Relaxed surfaces of ZnMgMn2Rb2As4 (C222)

Miller indices refer to the conventional cell with roughly a = 6.0 Å, b = 14.0 Å, c = 6.0 Å. A slab's termination, or an adsorbate's site, needn't be the most stable one. Unless it was free, the lattice is the bulk crystal's, which may come from another functional.

A (010) slab (8 As, 2 Mg, 4 Mn, 4 Rb and 2 Zn atoms, net moment 16 μB), relaxed in r2SCAN:
20
Lattice="6.0476 0 0 0 6.0457 0 0 0 29.927" pbc="T T F"
Rb 4.551 1.518 8.356
As 1.476 1.56 10.063
As 4.589 4.491 10.063
Zn 0.026 3.042 11.454
Mn 3.015 3.032 11.467
Mn 0.016 6.031 11.469
Mg 3.01 6.026 11.464
As 4.585 1.558 12.832
As 1.473 4.487 12.892
Rb 1.497 1.507 14.964
Rb 4.55 4.53 14.963
As 4.574 1.464 17.035
As 1.462 4.581 17.095
Mn 3.033 0.009 18.46
Zn 6.022 0.019 18.473
Mg 3.038 3.003 18.463
Mn 6.032 3.008 18.458
As 1.459 1.468 19.864
As 4.571 4.583 19.864
Rb 1.497 4.541 21.571

A (010) slab (8 As, 2 Mg, 4 Mn, 4 Rb and 2 Zn atoms, net moment 16 μB), relaxed in r2SCAN with the first 8 atoms held:
20
Lattice="6.0476 0 0 0 6.0457 0 0 0 27.8187" pbc="T T F"
Rb 4.552 1.511 12.855
Rb 1.496 4.534 12.855
As 1.469 1.558 14.963
As 4.578 4.488 14.963
Mn 0 0 16.362
Mg 3.024 0 16.362
Zn 0 3.023 16.362
Mn 3.024 3.023 16.362
As 4.64 1.407 8.04
As 1.408 4.639 8.04
Mg 3.024 3.023 9.222
Mn 3.024 0 9.332
Mn 0 3.023 9.332
Zn 0 0 9.467
As 1.507 1.505 10.721
As 4.54 4.54 10.721
As 4.568 1.544 17.866
As 1.479 4.502 17.866
Rb 1.509 1.515 19.456
Rb 4.539 4.531 19.456
